Relaxed structures from a DFT study of SiF4 adsorbed on bare NiAl(110)

They can include metastable forms and reference structures, such as a clean host or a free molecule. Learned potentials proposed many of the starting structures, and made any amorphous part.

A slab (Al32F4Ni32Si), relaxed in r2SCAN+rVV10 with the first 32 atoms held:
69
Lattice="11.4299 0 0 -5.7149 8.0822 0 0 0 23" pbc="T T F"
Al 1.429 0 5
Al 4.286 0 5
Al 7.144 0 5
Al 10.001 0 5
Ni 0 2.021 5
Ni 2.857 2.021 5
Ni 5.715 2.021 5
Ni 8.572 2.021 5
Al -1.429 4.041 5
Al 1.429 4.041 5
Al 4.286 4.041 5
Al 7.144 4.041 5
Ni -2.857 6.062 5
Ni 0 6.062 5
Ni 2.857 6.062 5
Ni 5.715 6.062 5
Ni 0 0 7.021
Ni 2.857 0 7.021
Ni 5.715 0 7.021
Ni 8.572 0 7.021
Al -1.429 2.021 7.021
Al 1.429 2.021 7.021
Al 4.286 2.021 7.021
Al 7.144 2.021 7.021
Ni -2.857 4.041 7.021
Ni 0 4.041 7.021
Ni 2.857 4.041 7.021
Ni 5.715 4.041 7.021
Al -4.286 6.062 7.021
Al -1.429 6.062 7.021
Al 1.429 6.062 7.021
Al 4.286 6.062 7.021
Al 1.434 0.013 9.029
Al 4.293 0 9.037
Al 7.136 0.003 9.037
Ni -0.02 2.016 9.001
Ni 8.568 2.012 9.011
Al -1.445 4.045 9.02
Al 1.411 4.032 9.019
Al 7.16 4.039 9.02
Al 4.303 4.053 9.02
Ni -2.853 6.072 9.011
Ni 5.736 6.068 9.001
Al 4.281 8.071 9.028
Ni 2.896 2.04 9.063
Ni 5.702 2.027 9.058
Ni 2.818 6.045 9.062
Ni 0.013 6.059 9.057
Ni 0 0.001 10.929
Ni 2.861 0.016 10.921
Ni 5.714 0.002 10.946
Ni -2.857 4.043 10.94
Ni -0.057 4.042 10.897
Ni 2.855 4.044 10.914
Ni 5.773 4.044 10.897
Ni 2.854 8.07 10.921
Al 1.403 2.025 11.086
Al 9.991 2.011 11.143
Al -4.276 6.074 11.143
Al 4.311 6.061 11.085
Al 7.16 2.006 11.151
Al -1.445 6.08 11.152
Al 4.289 2.013 11.383
Al 1.424 6.075 11.382
F 4.029 2.517 13.116
Si 2.854 4.048 13.116
F 1.684 5.572 13.12
F 1.84 3.258 14.047
F 3.873 4.832 14.046

A slab (Al32F4Ni32Si), relaxed in rev-vdW-DF2 with the first 32 atoms held:
69
Lattice="11.5225 0 0 -5.7612 8.1476 0 0 0 23.1863" pbc="T T F"
Al 1.441 0 5.04
Al 4.321 0 5.04
Al 7.202 0 5.04
Al 10.082 0 5.04
Ni 0 2.037 5.04
Ni 2.88 2.037 5.04
Ni 5.761 2.037 5.04
Ni 8.641 2.037 5.04
Al -1.441 4.074 5.04
Al 1.441 4.074 5.04
Al 4.321 4.074 5.04
Al 7.202 4.074 5.04
Ni -2.88 6.111 5.04
Ni 0 6.111 5.04
Ni 2.88 6.111 5.04
Ni 5.761 6.111 5.04
Ni 0 0 7.078
Ni 2.88 0 7.078
Ni 5.761 0 7.078
Ni 8.641 0 7.078
Al -1.441 2.037 7.078
Al 1.441 2.037 7.078
Al 4.321 2.037 7.078
Al 7.202 2.037 7.078
Ni -2.88 4.074 7.078
Ni 0 4.074 7.078
Ni 2.88 4.074 7.078
Ni 5.761 4.074 7.078
Al -4.321 6.111 7.078
Al -1.441 6.111 7.078
Al 1.441 6.111 7.078
Al 4.321 6.111 7.078
Al 4.325 0.014 9.102
Al 7.208 0.002 9.111
Al 10.075 0 9.111
Ni -0.004 2.026 9.079
Ni 2.859 2.033 9.07
Ni 8.633 2.043 9.125
Ni 5.8 2.058 9.138
Al -1.421 4.072 9.093
Al 1.421 4.078 9.093
Al 4.305 4.067 9.098
Al 7.218 4.083 9.098
Ni -2.859 6.117 9.07
Ni 0.004 6.123 9.079
Ni 2.89 6.107 9.125
Ni 5.722 6.092 9.139
Al -4.325 8.136 9.102
Ni 2.881 0.001 11.021
Ni 5.764 0.014 11.011
Ni 8.642 0.002 11.035
Ni -2.818 4.077 10.985
Ni 0 4.075 11.034
Ni 2.818 4.073 10.985
Ni 5.761 4.075 11.015
Ni 5.759 8.137 11.011
Al 1.429 2.027 11.246
Al 4.294 2.04 11.181
Al -4.294 6.111 11.181
Al -1.429 6.123 11.246
Al -1.425 2.021 11.252
Al 1.424 6.129 11.252
Al 7.212 2.021 11.48
Al 4.311 6.129 11.481
F 6.956 2.507 13.232
Si 5.765 4.074 13.232
F 4.568 5.648 13.231
F 4.736 3.289 14.176
F 6.792 4.865 14.173

A slab (Al32F4Ni32Si), relaxed in vdW-DF2 with the first 32 atoms held:
69
Lattice="11.7522 0 0 -5.8761 8.3101 0 0 0 23.6486" pbc="T T F"
Al 1.469 0 5.141
Al 4.407 0 5.141
Al 7.346 0 5.141
Al 10.283 0 5.141
Ni 0 2.078 5.141
Ni 2.938 2.078 5.141
Ni 5.876 2.078 5.141
Ni 8.814 2.078 5.141
Al -1.469 4.155 5.141
Al 1.469 4.155 5.141
Al 4.407 4.155 5.141
Al 7.346 4.155 5.141
Ni -2.938 6.233 5.141
Ni 0 6.233 5.141
Ni 2.938 6.233 5.141
Ni 5.876 6.233 5.141
Ni 0 0 7.219
Ni 2.938 0 7.219
Ni 5.876 0 7.219
Ni 8.814 0 7.219
Al -1.469 2.078 7.219
Al 1.469 2.078 7.219
Al 4.407 2.078 7.219
Al 7.346 2.078 7.219
Ni -2.938 4.155 7.219
Ni 0 4.155 7.219
Ni 2.938 4.155 7.219
Ni 5.876 4.155 7.219
Al -4.407 6.233 7.219
Al -1.469 6.233 7.219
Al 1.469 6.233 7.219
Al 4.407 6.233 7.219
Ni 0.003 2.074 9.241
Ni 2.92 2.078 9.235
Ni -2.926 6.231 9.238
Ni -0.004 6.245 9.241
Al 4.403 0.01 9.287
Al 10.288 0.002 9.295
Ni 5.906 2.1 9.314
Ni 8.809 2.091 9.267
Al -1.448 4.154 9.277
Al 1.451 4.165 9.28
Al 4.409 4.15 9.324
Al 7.34 4.163 9.31
Ni 2.957 6.23 9.311
Al -4.405 8.3 9.282
Al 1.467 8.307 9.279
Ni 5.838 6.205 9.351
Ni 0.025 0.005 11.232
Ni 5.869 0.011 11.234
Ni 8.8 -0.001 11.222
Ni -2.865 4.158 11.212
Ni 2.858 4.154 11.222
Ni 2.936 0.006 11.257
Ni -0.005 4.155 11.267
Al 4.369 2.077 11.397
Ni 5.897 4.152 11.365
Al -4.369 6.248 11.415
Al -1.45 2.056 11.472
Al 1.456 2.075 11.489
Al -1.46 6.246 11.481
Al 1.432 6.25 11.467
Al 7.398 2.014 11.616
Al 4.387 6.277 11.784
F 4.379 6.172 13.496
F 7.207 2.417 13.565
Si 6.154 3.855 13.577
F 4.992 3.293 14.546
F 7.053 4.825 14.504
